Relaxed structures from a DFT study of interstitial Zn in ZnO (P63mc)

They can include metastable forms and reference structures, such as a clean host or a free molecule. Learned potentials proposed many of the starting structures, and made any amorphous part.

A periodic cell (O70Zn71, charge +2), relaxed in HSE06:
141
Lattice="0 11.2562 -5.221 8.1234 -8.4421 -5.221 -8.1234 -8.4421 -5.221" pbc="T T T"
Zn -0.001 -5.627 -14.722
O 0 -3.845 -13.768
O 0 -9.405 -13.703
Zn -3.25 -1.869 -13.061
Zn 0 -1.876 -13.075
Zn 3.249 -1.869 -13.061
Zn -0.001 -7.635 -12.957
Zn -1.734 -4.629 -12.945
Zn 1.733 -4.629 -12.945
O 0 -12.958 -11.157
O 4.722 0.857 -11.15
O -1.631 -10.277 -11.1
O 1.63 -10.277 -11.1
O -3.235 -7.469 -11.109
O 3.234 -7.469 -11.109
O -3.216 -1.911 -11.082
O 0 -1.912 -11.108
O 3.215 -1.911 -11.082
O -4.723 0.857 -11.149
O -1.593 0.911 -11.081
O 1.593 0.911 -11.081
O 0 -7.501 -11.041
O -1.62 -4.696 -11.029
O 1.62 -4.696 -11.03
Zn 0 -14.748 -10.664
Zn -6.275 1.752 -10.668
Zn 6.275 1.751 -10.669
Zn -1.667 -12.127 -10.459
Zn 1.666 -12.127 -10.459
Zn -4.832 -1.001 -10.456
Zn 4.831 -1.001 -10.456
Zn 0 -9.395 -10.427
Zn -1.627 -6.572 -10.403
Zn 1.626 -6.572 -10.403
Zn -3.26 -3.759 -10.406
Zn 3.26 -3.759 -10.406
Zn 0 -3.747 -10.398
Zn -1.607 -0.956 -10.442
Zn 1.607 -0.956 -10.442
Zn -3.168 1.875 -10.444
Zn 0 1.871 -10.43
Zn 3.167 1.875 -10.444
O -1.616 -12.214 -8.483
O 1.615 -12.214 -8.483
O -3.212 -9.368 -8.492
O 0 -9.384 -8.46
O 3.212 -9.368 -8.492
O -4.875 -6.577 -8.452
O 4.875 -6.577 -8.452
O -6.472 -3.736 -8.502
O 6.472 -3.736 -8.502
O -4.873 -0.913 -8.477
O -1.621 -0.936 -8.457
O 1.621 -0.936 -8.457
O 4.872 -0.913 -8.478
O -6.578 1.921 -8.549
O -3.255 1.879 -8.467
O 3.254 1.879 -8.467
O 6.576 1.921 -8.549
O -4.854 4.692 -8.468
O -1.619 4.693 -8.46
O 1.618 4.693 -8.46
O 4.854 4.692 -8.468
O -1.622 -6.564 -8.438
O 1.622 -6.564 -8.438
O -3.25 -3.744 -8.434
O 0 -3.74 -8.433
O 3.25 -3.744 -8.434
O 0 1.871 -8.445
Zn -4.808 -10.346 -7.934
Zn 4.807 -10.347 -7.934
Zn -6.479 -1.882 -7.857
Zn 6.478 -1.882 -7.857
Zn -4.868 0.948 -7.858
Zn 4.868 0.948 -7.858
Zn -1.629 6.571 -7.858
Zn 1.629 6.571 -7.858
Zn -1.612 -10.329 -7.838
Zn 1.611 -10.329 -7.838
Zn -3.242 -7.508 -7.828
Zn 0 -7.513 -7.817
Zn 3.242 -7.508 -7.828
Zn -4.875 -4.694 -7.848
Zn -1.621 -4.686 -7.818
Zn 1.62 -4.686 -7.818
Zn 4.874 -4.694 -7.848
Zn -3.244 -1.863 -7.826
Zn 0 -1.865 -7.806
Zn 3.244 -1.863 -7.827
Zn -1.623 0.934 -7.819
Zn 1.622 0.934 -7.82
Zn 0 3.749 -7.837
Zn -3.224 3.752 -7.835
Zn 3.223 3.752 -7.835
O -4.898 -4.711 -5.861
O 4.897 -4.711 -5.861
O -3.257 3.755 -5.853
O 3.256 3.755 -5.853
O -1.626 6.599 -5.866
O 1.626 6.599 -5.866
O -6.576 -7.545 -5.794
O -3.266 -7.513 -5.843
O 0 -7.513 -5.836
O 3.266 -7.513 -5.843
O 6.576 -7.545 -5.794
O -1.623 -4.693 -5.838
O 1.622 -4.693 -5.838
O -3.256 -1.869 -5.839
O 0 -1.867 -5.816
O 3.256 -1.869 -5.839
O -1.626 0.938 -5.827
O 1.626 0.938 -5.827
O 0 3.757 -5.844
O 0 9.476 -5.792
Zn -3.258 -3.764 -5.259
Zn 3.257 -3.764 -5.259
Zn -4.877 -0.901 -5.253
Zn 4.876 -0.901 -5.253
Zn -1.631 4.707 -5.265
Zn 1.63 4.707 -5.265
Zn -4.876 -6.571 -5.222
Zn -1.624 -6.568 -5.225
Zn 1.624 -6.568 -5.225
Zn 4.876 -6.571 -5.222
Zn 0 -3.753 -5.219
Zn -1.63 -0.938 -5.211
Zn 1.63 -0.938 -5.211
Zn -3.252 1.883 -5.227
Zn 0 1.883 -5.222
Zn 3.252 1.883 -5.227
Zn 0 7.511 -5.239
O -3.261 -3.774 -3.274
O 3.26 -3.774 -3.274
O 0 -3.733 -3.222
O -1.644 -0.943 -3.192
O 1.644 -0.943 -3.192
O 0 1.897 -3.201
Zn 0 3.825 -2.719
Zn 0 -1.87 -2.635
Zn -1.627 0.944 -2.636
Zn 1.627 0.944 -2.636

A periodic cell (O70Zn71, charge +2), relaxed in DD-r2SCAN (23.1% exact exchange):
141
Lattice="0 11.1744 -5.1763 8.0644 -8.3808 -5.1763 -8.0644 -8.3808 -5.1763" pbc="T T T"
Zn 0 -5.587 -14.631
O -0.001 -3.818 -13.655
O 0 -9.334 -13.587
Zn 0 -1.873 -12.964
Zn -0.001 -7.573 -12.851
Zn -3.223 -1.859 -12.949
Zn 3.222 -1.859 -12.949
Zn -1.713 -4.601 -12.836
Zn 1.712 -4.6 -12.836
O -0.001 -12.851 -11.065
O -4.676 0.843 -11.055
O 4.676 0.844 -11.056
O -1.619 -10.197 -11.007
O 1.619 -10.197 -11.006
O -3.21 -7.411 -11.013
O 3.21 -7.411 -11.012
O -3.188 -1.903 -10.985
O 0 -1.903 -11.011
O 3.187 -1.903 -10.985
O -1.578 0.9 -10.983
O 1.577 0.9 -10.984
O 0 -7.445 -10.947
O -1.605 -4.665 -10.932
O 1.605 -4.665 -10.933
Zn 0 -14.626 -10.569
Zn -6.218 1.731 -10.574
Zn 6.217 1.731 -10.575
Zn -1.656 -12.032 -10.37
Zn 1.655 -12.033 -10.37
Zn -4.791 -0.999 -10.365
Zn 4.79 -0.998 -10.365
Zn -3.139 1.858 -10.351
Zn 3.138 1.858 -10.352
Zn 0 -9.324 -10.339
Zn -1.613 -6.525 -10.309
Zn 1.613 -6.525 -10.309
Zn -3.233 -3.737 -10.314
Zn 0 -3.722 -10.303
Zn 3.232 -3.737 -10.314
Zn -1.593 -0.952 -10.35
Zn 1.592 -0.952 -10.35
Zn 0 1.855 -10.335
O -6.53 1.907 -8.482
O 6.529 1.907 -8.482
O -1.603 -12.128 -8.41
O 1.602 -12.128 -8.41
O -3.185 -9.3 -8.419
O 0 -9.316 -8.387
O 3.184 -9.3 -8.419
O -4.84 -6.532 -8.374
O -1.61 -6.516 -8.358
O 1.609 -6.516 -8.358
O 4.839 -6.532 -8.375
O -6.423 -3.707 -8.43
O -3.225 -3.717 -8.356
O 0 -3.712 -8.353
O 3.225 -3.717 -8.356
O 6.422 -3.707 -8.43
O -4.836 -0.904 -8.402
O -1.609 -0.93 -8.379
O 1.608 -0.93 -8.38
O 4.835 -0.904 -8.403
O -3.232 1.863 -8.389
O 0 1.855 -8.365
O 3.231 1.864 -8.39
O -4.823 4.654 -8.394
O -1.607 4.657 -8.382
O 1.607 4.657 -8.382
O 4.822 4.654 -8.394
Zn -4.767 -10.275 -7.868
Zn 4.767 -10.275 -7.869
Zn -1.598 -10.258 -7.77
Zn 1.597 -10.258 -7.77
Zn -3.218 -7.455 -7.758
Zn 3.217 -7.455 -7.758
Zn -4.84 -4.661 -7.781
Zn 4.839 -4.661 -7.781
Zn -6.432 -1.866 -7.792
Zn 6.431 -1.866 -7.793
Zn -3.222 -1.848 -7.756
Zn 3.221 -1.848 -7.756
Zn -4.842 0.947 -7.793
Zn 4.841 0.947 -7.793
Zn -3.203 3.724 -7.767
Zn 0 3.72 -7.767
Zn 3.203 3.724 -7.767
Zn -1.619 6.522 -7.791
Zn 1.618 6.522 -7.791
Zn 0 -7.461 -7.745
Zn -1.609 -4.652 -7.746
Zn 1.608 -4.652 -7.746
Zn 0 -1.851 -7.731
Zn -1.613 0.926 -7.746
Zn 1.612 0.926 -7.746
O -3.245 -7.461 -5.788
O 0 -7.461 -5.779
O 3.244 -7.461 -5.788
O -4.866 -4.68 -5.81
O -1.611 -4.661 -5.781
O 1.611 -4.661 -5.781
O 4.865 -4.68 -5.81
O -3.233 -1.856 -5.782
O 0 -1.854 -5.756
O 3.233 -1.856 -5.783
O -1.614 0.929 -5.769
O 1.614 0.929 -5.769
O -3.235 3.727 -5.8
O 0 3.729 -5.789
O 3.234 3.727 -5.8
O -1.616 6.555 -5.814
O 1.615 6.555 -5.814
O -6.537 -7.495 -5.735
O 6.537 -7.496 -5.736
O 0 9.416 -5.734
Zn -4.846 -6.527 -5.177
Zn -1.614 -6.523 -5.178
Zn 1.613 -6.523 -5.178
Zn 4.845 -6.527 -5.177
Zn -3.238 -3.74 -5.216
Zn 0 -3.727 -5.169
Zn 3.237 -3.74 -5.216
Zn -4.842 -0.891 -5.209
Zn -1.62 -0.933 -5.157
Zn 1.619 -0.933 -5.157
Zn 4.841 -0.89 -5.209
Zn -3.23 1.869 -5.179
Zn 0 1.869 -5.17
Zn 3.229 1.869 -5.179
Zn -1.62 4.675 -5.224
Zn 1.619 4.675 -5.224
Zn 0 7.461 -5.198
O -3.24 -3.751 -3.245
O 3.239 -3.751 -3.245
O 0 -3.705 -3.187
O -1.635 -0.938 -3.154
O 1.635 -0.938 -3.154
O 0 1.885 -3.164
Zn 0 3.803 -2.7
Zn 0 -1.856 -2.605
Zn -1.616 0.937 -2.606
Zn 1.615 0.937 -2.606

A periodic cell (O70Zn71, charge +2), relaxed in r2SCAN:
141
Lattice="0 11.2083 -5.2113 8.0889 -8.4062 -5.2113 -8.0889 -8.4062 -5.2113" pbc="T T T"
Zn 0 -5.604 -14.709
O 0 -9.367 -13.683
O -0.001 -3.824 -13.74
Zn -3.234 -1.863 -13.033
Zn 0 -1.877 -13.049
Zn 3.233 -1.863 -13.033
Zn -0.001 -7.603 -12.928
Zn -1.725 -4.611 -12.914
Zn 1.724 -4.61 -12.914
O -0.001 -12.89 -11.141
O -1.624 -10.229 -11.083
O 1.623 -10.229 -11.083
O -3.222 -7.435 -11.09
O 3.221 -7.435 -11.089
O -3.198 -1.908 -11.062
O 0 -1.906 -11.088
O 3.197 -1.908 -11.063
O -4.691 0.846 -11.132
O 4.69 0.846 -11.133
O -1.583 0.903 -11.061
O 1.583 0.903 -11.062
O 0 -7.469 -11.018
O -1.611 -4.678 -11.004
O 1.611 -4.679 -11.004
Zn -0.001 -14.673 -10.636
Zn -6.238 1.737 -10.64
Zn 6.238 1.738 -10.641
Zn -1.664 -12.07 -10.436
Zn 1.662 -12.071 -10.436
Zn -0.001 -9.356 -10.403
Zn -1.621 -6.547 -10.377
Zn 1.62 -6.547 -10.377
Zn -3.245 -3.747 -10.38
Zn 0 -3.731 -10.371
Zn 3.245 -3.747 -10.38
Zn -4.808 -1.003 -10.431
Zn -1.598 -0.955 -10.417
Zn 1.597 -0.955 -10.417
Zn 4.807 -1.003 -10.432
Zn -3.148 1.866 -10.418
Zn 0 1.861 -10.403
Zn 3.147 1.867 -10.419
O -1.609 -12.163 -8.469
O 1.608 -12.163 -8.469
O -3.195 -9.328 -8.478
O 3.195 -9.328 -8.478
O -6.442 -3.72 -8.489
O 6.442 -3.72 -8.49
O -4.851 -0.908 -8.462
O 4.85 -0.908 -8.462
O -6.545 1.909 -8.531
O 6.545 1.91 -8.531
O -4.834 4.67 -8.455
O 4.833 4.67 -8.455
O 0 -9.344 -8.445
O -4.853 -6.551 -8.436
O 4.853 -6.551 -8.437
O -1.614 -6.536 -8.418
O 1.614 -6.535 -8.418
O -3.235 -3.727 -8.416
O 0 -3.723 -8.413
O 3.235 -3.727 -8.416
O -1.614 -0.932 -8.441
O 1.613 -0.932 -8.441
O -3.24 1.87 -8.449
O 0 1.861 -8.427
O 3.24 1.87 -8.45
O -1.611 4.672 -8.444
O 1.611 4.672 -8.444
Zn -4.785 -10.304 -7.918
Zn 4.784 -10.304 -7.919
Zn -1.604 -10.289 -7.819
Zn 1.603 -10.289 -7.82
Zn -3.228 -7.477 -7.808
Zn 0 -7.483 -7.796
Zn 3.227 -7.477 -7.809
Zn -4.854 -4.675 -7.831
Zn -1.613 -4.666 -7.798
Zn 1.613 -4.666 -7.798
Zn 4.853 -4.675 -7.831
Zn -6.451 -1.873 -7.841
Zn -3.231 -1.853 -7.807
Zn 0 -1.855 -7.783
Zn 3.231 -1.853 -7.807
Zn 6.45 -1.873 -7.841
Zn -4.855 0.949 -7.842
Zn -1.617 0.929 -7.798
Zn 1.617 0.929 -7.798
Zn 4.854 0.949 -7.843
Zn -3.211 3.735 -7.817
Zn 0 3.731 -7.818
Zn 3.211 3.735 -7.816
Zn -1.623 6.542 -7.841
Zn 1.622 6.542 -7.841
O -4.878 -4.693 -5.852
O 4.877 -4.693 -5.853
O -1.62 6.572 -5.858
O 1.619 6.572 -5.857
O -6.549 -7.514 -5.783
O -3.253 -7.483 -5.832
O 0 -7.484 -5.823
O 3.252 -7.482 -5.832
O 6.548 -7.513 -5.784
O -1.615 -4.675 -5.825
O 1.615 -4.675 -5.825
O -3.242 -1.862 -5.827
O 0 -1.86 -5.802
O 3.242 -1.862 -5.827
O -1.619 0.932 -5.814
O 1.619 0.932 -5.814
O -3.244 3.738 -5.843
O 0 3.74 -5.833
O 3.243 3.738 -5.842
O 0 9.435 -5.781
Zn -1.624 4.688 -5.256
Zn 1.623 4.688 -5.255
Zn -4.859 -6.546 -5.211
Zn -1.618 -6.542 -5.211
Zn 1.617 -6.542 -5.211
Zn 4.858 -6.545 -5.211
Zn -3.246 -3.751 -5.248
Zn 3.245 -3.75 -5.248
Zn 0 -3.738 -5.203
Zn -4.855 -0.895 -5.241
Zn -1.624 -0.936 -5.192
Zn 1.623 -0.936 -5.191
Zn 4.854 -0.894 -5.241
Zn -3.238 1.874 -5.212
Zn 0 1.874 -5.204
Zn 3.238 1.874 -5.212
Zn 0 7.482 -5.231
O -3.248 -3.761 -3.27
O 3.247 -3.761 -3.27
O 0 -3.717 -3.215
O -1.639 -0.94 -3.184
O 1.638 -0.94 -3.184
O 0 1.889 -3.193
Zn 0 3.811 -2.714
Zn 0 -1.863 -2.621
Zn -1.621 0.94 -2.622
Zn 1.62 0.94 -2.621
